Relaxed crystal structures

Ti2Se (R3m), relaxed in r2SCAN+D4:
{"group": "R3m", "cell": {"a": 3.244, "c": 17.171}, "sites": [["Se", "3a", 0, 0, 0], ["Ti", "3a", 0, 0, 0.2302], ["Ti", "3a", 0, 0, 0.4388]]}

Ti2Zn (R3m), relaxed in r2SCAN+D4:
{"group": "R3m", "cell": {"a": 2.886, "c": 20.479}, "sites": [["Zn", "3a", 0, 0, 0], ["Ti", "3a", 0, 0, 0.2202], ["Ti", "3a", 0, 0, 0.4456]]}

TiZn2 (R3m), relaxed in r2SCAN+D4:
{"group": "R3m", "cell": {"a": 2.74, "c": 20.628}, "sites": [["Ti", "3a", 0, 0, 0], ["Zn", "3a", 0, 0, 0.2199], ["Zn", "3a", 0, 0, 0.4462]]}

UTi2 (R3m), relaxed in r2SCAN+D4:
{"group": "R3m", "cell": {"a": 2.933, "c": 22.189}, "sites": [["U", "3a", 0, 0, 0], ["Ti", "3a", 0, 0, 0.2185], ["Ti", "3a", 0, 0, 0.4484]]}

Cu2Al (R3m), relaxed in r2SCAN+D4:
{"group": "R3m", "cell": {"a": 2.671, "c": 18.144}, "sites": [["Al", "3a", 0, 0, 0], ["Cu", "3a", 0, 0, 0.222], ["Cu", "3a", 0, 0, 0.4446]]}

BiPtSe (R3m), relaxed in r2SCAN+D4:
{"group": "R3m", "cell": {"a": 4.08, "c": 16.314}, "sites": [["Pt", "3a", 0, 0, 0], ["Se", "3a", 0, 0, 0.4032], ["Bi", "3a", 0, 0, 0.5831]]}

NbSe2 (R3m), relaxed in r2SCAN+D4:
{"group": "R3m", "cell": {"a": 3.478, "c": 19.582}, "sites": [["Nb", "3a", 0, 0, 0], ["Se", "3a", 0, 0, 0.2483], ["Se", "3a", 0, 0, 0.4186]]}

MoS2 (R3m), relaxed in vdW-DF3-opt2:
{"group": "R3m", "cell": {"a": 3.167, "c": 18.325}, "sites": [["Mo", "3a", 0, 0, 0], ["S", "3a", 0, 0, 0.2479], ["S", "3a", 0, 0, 0.4189]]}
